Relaxed structures from a DFT study of the reaction SiCl2(g) → SiCl2* (addition to dangling bonds; the Si atom bridges the two sites) at an atom of a step's edge and a top atom bonded to it (bare Si and bare C) on otherwise H-covered 4H-SiC(000-1) with bilayer steps

They can include metastable forms and reference structures, such as a clean host or a free molecule. Learned potentials proposed many of the starting structures, and made any amorphous part.

A slab (C80Cl2H70Si81), relaxed in r2SCAN+rVV10 with the first 96 atoms held:
233
Lattice="12.2996 0 0 0 21.3035 0 0 0 25" pbc="T T F"
H 0 0 6
H 3.075 0 6
H 6.15 0 6
H 9.225 0 6
H 1.537 2.663 6
H 4.612 2.663 6
H 7.687 2.663 6
H 10.762 2.663 6
H 0 5.326 6
H 3.075 5.326 6
H 6.15 5.326 6
H 9.225 5.326 6
H 1.537 7.989 6
H 4.612 7.989 6
H 7.687 7.989 6
H 10.762 7.989 6
H 0 10.652 6
H 3.075 10.652 6
H 6.15 10.652 6
H 9.225 10.652 6
H 1.537 13.315 6
H 4.612 13.315 6
H 7.687 13.315 6
H 10.762 13.315 6
H 0 15.978 6
H 3.075 15.978 6
H 6.15 15.978 6
H 9.225 15.978 6
H 1.537 18.641 6
H 4.612 18.641 6
H 7.687 18.641 6
H 10.762 18.641 6
Si 0 0 7.49
Si 3.075 0 7.49
Si 6.15 0 7.49
Si 9.225 0 7.49
Si 1.537 2.663 7.49
Si 4.612 2.663 7.49
Si 7.687 2.663 7.49
Si 10.762 2.663 7.49
Si 0 5.326 7.49
Si 3.075 5.326 7.49
Si 6.15 5.326 7.49
Si 9.225 5.326 7.49
Si 1.537 7.989 7.49
Si 4.612 7.989 7.49
Si 7.687 7.989 7.49
Si 10.762 7.989 7.49
Si 0 10.652 7.49
Si 3.075 10.652 7.49
Si 6.15 10.652 7.49
Si 9.225 10.652 7.49
Si 1.537 13.315 7.49
Si 4.612 13.315 7.49
Si 7.687 13.315 7.49
Si 10.762 13.315 7.49
Si 0 15.978 7.49
Si 3.075 15.978 7.49
Si 6.15 15.978 7.49
Si 9.225 15.978 7.49
Si 1.537 18.641 7.49
Si 4.612 18.641 7.49
Si 7.687 18.641 7.49
Si 10.762 18.641 7.49
C 0 1.775 8.117
C 3.075 1.775 8.117
C 6.15 1.775 8.117
C 9.225 1.775 8.117
C 1.537 4.438 8.117
C 4.612 4.438 8.117
C 7.687 4.438 8.117
C 10.762 4.438 8.117
C 0 7.101 8.117
C 3.075 7.101 8.117
C 6.15 7.101 8.117
C 9.225 7.101 8.117
C 1.537 9.764 8.117
C 4.612 9.764 8.117
C 7.687 9.764 8.117
C 10.762 9.764 8.117
C 0 12.427 8.117
C 3.075 12.427 8.117
C 6.15 12.427 8.117
C 9.225 12.427 8.117
C 1.537 15.09 8.117
C 4.612 15.09 8.117
C 7.687 15.09 8.117
C 10.762 15.09 8.117
C 0 17.753 8.117
C 3.075 17.753 8.117
C 6.15 17.753 8.117
C 9.225 17.753 8.117
C 1.537 20.416 8.117
C 4.612 20.416 8.117
C 7.687 20.416 8.117
C 10.762 20.416 8.117
Si 0 1.778 10.003
Si 3.075 1.779 10.003
Si 6.149 1.777 10.003
Si 9.225 1.778 10.003
Si 1.537 4.442 9.999
Si 4.611 4.44 10
Si 7.687 4.438 10
Si 10.764 4.439 9.999
Si 0.001 7.104 10.001
Si 3.07 7.11 10.003
Si 6.148 7.091 9.998
Si 9.229 7.101 9.998
Si 1.535 9.762 10
Si 4.578 9.773 9.988
Si 7.715 9.77 9.987
Si 10.772 9.761 10
Si 0.002 12.422 9.999
Si 3.07 12.423 10.003
Si 6.145 12.424 9.999
Si 9.232 12.426 9.998
Si 1.537 15.089 10.008
Si 4.611 15.088 10.008
Si 7.687 15.088 10.009
Si 10.764 15.088 10.01
Si 0 17.745 10.016
Si 3.075 17.745 10.016
Si 6.149 17.745 10.016
Si 9.225 17.745 10.016
Si 1.538 20.421 9.987
Si 4.612 20.421 9.987
Si 7.687 20.421 9.987
Si 10.762 20.421 9.987
C 1.538 0.889 10.591
C 4.612 0.889 10.591
C 7.687 0.889 10.591
C 10.762 0.889 10.591
C 0 3.555 10.591
C 3.075 3.556 10.592
C 6.149 3.555 10.592
C 9.225 3.556 10.592
C 1.537 6.216 10.582
C 4.613 6.221 10.588
C 7.686 6.221 10.587
C 10.763 6.215 10.582
C 0.001 8.872 10.633
C 3.072 8.881 10.628
C 6.148 8.886 10.621
C 9.229 8.871 10.627
C 1.534 11.531 10.627
C 4.612 11.53 10.642
C 7.69 11.534 10.628
C 10.763 11.531 10.631
C 0 14.192 10.629
C 3.075 14.195 10.623
C 6.149 14.191 10.63
C 9.225 14.193 10.63
C 0 19.536 10.568
C 3.075 19.536 10.568
C 6.15 19.535 10.568
C 9.225 19.535 10.568
C 1.537 16.864 10.665
C 4.613 16.864 10.665
C 7.687 16.863 10.665
C 10.762 16.864 10.665
H 1.538 0.884 11.692
H 4.612 0.883 11.692
H 7.687 0.883 11.692
H 10.762 0.883 11.692
H 0.001 3.559 11.692
H 3.074 3.56 11.693
H 6.149 3.556 11.693
H 9.226 3.557 11.693
H 1.537 6.2 11.682
H 4.607 6.206 11.689
H 7.689 6.204 11.688
H 10.765 6.198 11.682
H 0 19.582 11.662
H 3.075 19.582 11.662
H 6.15 19.582 11.662
H 9.225 19.582 11.662
Si 6.118 9.177 12.407
Si 0.01 8.859 12.521
Si 3.073 8.854 12.527
Si 9.243 8.852 12.505
Si 1.536 11.502 12.521
Si 7.696 11.54 12.514
Si 10.771 11.507 12.524
Si 0.002 14.164 12.52
Si 3.075 14.164 12.51
Si 6.146 14.166 12.521
Si 9.226 14.17 12.52
Si 4.597 11.509 12.552
Si 1.538 16.834 12.568
Si 4.612 16.834 12.569
Si 7.686 16.835 12.568
Si 10.762 16.836 12.568
H 3.054 7.427 12.927
H 9.232 7.452 13.024
H 12.296 7.453 13.027
C 1.541 9.728 13.124
C 7.694 9.707 13.117
C 10.763 9.727 13.121
C 0.001 12.389 13.117
C 3.062 12.391 13.102
C 6.15 12.383 13.124
C 9.232 12.386 13.123
C 1.54 15.039 13.113
C 4.61 15.038 13.114
C 7.686 15.038 13.116
C 10.763 15.04 13.117
C 4.606 9.688 13.223
C 0.001 17.59 13.315
C 3.075 17.591 13.315
C 6.149 17.59 13.315
C 9.224 17.59 13.315
H 0.002 18.68 13.304
H 3.076 18.682 13.303
H 6.149 18.681 13.303
H 9.223 18.681 13.303
H 1.566 9.732 14.223
H 7.607 9.734 14.212
H 10.762 9.726 14.22
H 0.011 12.392 14.217
H 3.058 12.39 14.2
H 6.154 12.39 14.224
H 9.224 12.392 14.223
H 1.546 15.021 14.214
H 4.604 15.018 14.215
H 7.685 15.027 14.217
H 10.764 15.029 14.217
H 0.001 17.291 14.372
H 3.075 17.292 14.372
H 6.149 17.291 14.372
H 9.224 17.292 14.372
Si 5.001 9.493 15.238
Cl 3.648 7.846 15.63
Cl 3.76 11.082 16.095

A slab (C80Cl2H70Si81), relaxed in r2SCAN+rVV10 with the first 96 atoms held:
233
Lattice="12.2996 0 0 0 21.3035 0 0 0 25" pbc="T T F"
H 0 0 6
H 3.075 0 6
H 6.15 0 6
H 9.225 0 6
H 1.537 2.663 6
H 4.612 2.663 6
H 7.687 2.663 6
H 10.762 2.663 6
H 0 5.326 6
H 3.075 5.326 6
H 6.15 5.326 6
H 9.225 5.326 6
H 1.537 7.989 6
H 4.612 7.989 6
H 7.687 7.989 6
H 10.762 7.989 6
H 0 10.652 6
H 3.075 10.652 6
H 6.15 10.652 6
H 9.225 10.652 6
H 1.537 13.315 6
H 4.612 13.315 6
H 7.687 13.315 6
H 10.762 13.315 6
H 0 15.978 6
H 3.075 15.978 6
H 6.15 15.978 6
H 9.225 15.978 6
H 1.537 18.641 6
H 4.612 18.641 6
H 7.687 18.641 6
H 10.762 18.641 6
Si 0 0 7.49
Si 3.075 0 7.49
Si 6.15 0 7.49
Si 9.225 0 7.49
Si 1.537 2.663 7.49
Si 4.612 2.663 7.49
Si 7.687 2.663 7.49
Si 10.762 2.663 7.49
Si 0 5.326 7.49
Si 3.075 5.326 7.49
Si 6.15 5.326 7.49
Si 9.225 5.326 7.49
Si 1.537 7.989 7.49
Si 4.612 7.989 7.49
Si 7.687 7.989 7.49
Si 10.762 7.989 7.49
Si 0 10.652 7.49
Si 3.075 10.652 7.49
Si 6.15 10.652 7.49
Si 9.225 10.652 7.49
Si 1.537 13.315 7.49
Si 4.612 13.315 7.49
Si 7.687 13.315 7.49
Si 10.762 13.315 7.49
Si 0 15.978 7.49
Si 3.075 15.978 7.49
Si 6.15 15.978 7.49
Si 9.225 15.978 7.49
Si 1.537 18.641 7.49
Si 4.612 18.641 7.49
Si 7.687 18.641 7.49
Si 10.762 18.641 7.49
C 0 1.775 8.117
C 3.075 1.775 8.117
C 6.15 1.775 8.117
C 9.225 1.775 8.117
C 1.537 4.438 8.117
C 4.612 4.438 8.117
C 7.687 4.438 8.117
C 10.762 4.438 8.117
C 0 7.101 8.117
C 3.075 7.101 8.117
C 6.15 7.101 8.117
C 9.225 7.101 8.117
C 1.537 9.764 8.117
C 4.612 9.764 8.117
C 7.687 9.764 8.117
C 10.762 9.764 8.117
C 0 12.427 8.117
C 3.075 12.427 8.117
C 6.15 12.427 8.117
C 9.225 12.427 8.117
C 1.537 15.09 8.117
C 4.612 15.09 8.117
C 7.687 15.09 8.117
C 10.762 15.09 8.117
C 0 17.753 8.117
C 3.075 17.753 8.117
C 6.15 17.753 8.117
C 9.225 17.753 8.117
C 1.537 20.416 8.117
C 4.612 20.416 8.117
C 7.687 20.416 8.117
C 10.762 20.416 8.117
Si 0 1.778 10.003
Si 3.075 1.778 10.003
Si 6.15 1.777 10.003
Si 9.225 1.778 10.003
Si 1.537 4.441 9.999
Si 4.611 4.439 10
Si 7.687 4.438 10
Si 10.763 4.439 9.998
Si 0 7.103 9.998
Si 3.072 7.106 10.002
Si 6.148 7.094 10
Si 9.229 7.101 9.997
Si 1.533 9.763 10.001
Si 4.582 9.776 9.99
Si 7.712 9.771 9.989
Si 10.769 9.762 9.996
Si 0.002 12.422 10
Si 3.071 12.425 10.003
Si 6.145 12.425 10
Si 9.232 12.426 9.998
Si 1.537 15.088 10.009
Si 4.612 15.089 10.008
Si 7.688 15.088 10.009
Si 10.764 15.088 10.01
Si 0.001 17.745 10.016
Si 3.075 17.744 10.016
Si 6.15 17.745 10.016
Si 9.225 17.744 10.016
Si 1.538 20.421 9.987
Si 4.612 20.421 9.987
Si 7.687 20.421 9.987
Si 10.762 20.421 9.987
C 1.538 0.889 10.591
C 4.612 0.889 10.591
C 7.687 0.889 10.591
C 10.762 0.889 10.591
C 0 3.554 10.591
C 3.075 3.556 10.592
C 6.15 3.555 10.592
C 9.224 3.556 10.592
C 1.537 6.216 10.583
C 4.613 6.22 10.59
C 7.685 6.221 10.587
C 10.762 6.214 10.581
C 3.075 8.876 10.633
C 6.144 8.888 10.628
C 9.229 8.871 10.622
C 12.298 8.87 10.624
C 1.536 11.532 10.627
C 4.61 11.534 10.643
C 7.691 11.535 10.626
C 10.763 11.53 10.63
C 0.001 14.192 10.63
C 3.075 14.195 10.626
C 6.15 14.193 10.627
C 9.226 14.193 10.63
C 0 19.536 10.568
C 3.075 19.536 10.568
C 6.15 19.536 10.568
C 9.225 19.536 10.568
C 1.538 16.864 10.665
C 4.613 16.864 10.665
C 7.688 16.864 10.665
C 10.763 16.864 10.665
H 1.538 0.883 11.692
H 4.612 0.883 11.692
H 7.687 0.883 11.692
H 10.762 0.883 11.692
H 0 3.558 11.692
H 3.074 3.558 11.693
H 6.149 3.555 11.693
H 9.226 3.558 11.693
H 1.535 6.2 11.682
H 4.607 6.208 11.691
H 7.691 6.205 11.688
H 10.765 6.198 11.681
H 0 19.582 11.662
H 3.075 19.582 11.662
H 6.15 19.582 11.662
H 9.225 19.582 11.662
Si 6.112 9.191 12.42
Si 0.003 8.856 12.507
Si 3.074 8.859 12.525
Si 9.241 8.85 12.498
Si 1.538 11.502 12.522
Si 7.696 11.54 12.512
Si 10.771 11.506 12.524
Si 0.003 14.163 12.521
Si 3.078 14.163 12.515
Si 6.149 14.169 12.517
Si 9.227 14.169 12.521
Si 4.608 11.515 12.558
Si 1.54 16.833 12.569
Si 4.613 16.835 12.569
Si 7.688 16.836 12.568
Si 10.764 16.835 12.569
H 3.07 7.449 13.013
H 9.233 7.45 13.016
H 12.292 7.451 13.016
C 1.532 9.721 13.104
C 7.696 9.703 13.112
C 10.761 9.724 13.116
C 0.003 12.387 13.118
C 3.069 12.388 13.115
C 6.157 12.392 13.116
C 9.233 12.385 13.123
C 1.541 15.037 13.115
C 4.613 15.04 13.114
C 7.688 15.041 13.115
C 10.765 15.04 13.117
C 4.606 9.697 13.25
C 0.002 17.589 13.316
C 3.076 17.592 13.315
C 6.151 17.592 13.315
C 9.226 17.592 13.315
H 0.003 18.68 13.303
H 3.075 18.682 13.302
H 6.15 18.683 13.303
H 9.227 18.683 13.302
H 1.534 9.734 14.201
H 10.762 9.719 14.215
H 7.642 9.761 14.205
H 0.013 12.389 14.219
H 3.059 12.384 14.213
H 6.169 12.384 14.216
H 9.218 12.388 14.223
H 1.545 15.022 14.216
H 4.611 15.021 14.214
H 7.685 15.027 14.216
H 10.765 15.029 14.218
H 0.002 17.291 14.372
H 3.076 17.293 14.372
H 6.15 17.293 14.372
H 9.225 17.294 14.372
Si 4.581 9.25 15.261
Cl 6.258 10.444 16.044
Cl 3.048 10.614 16.037
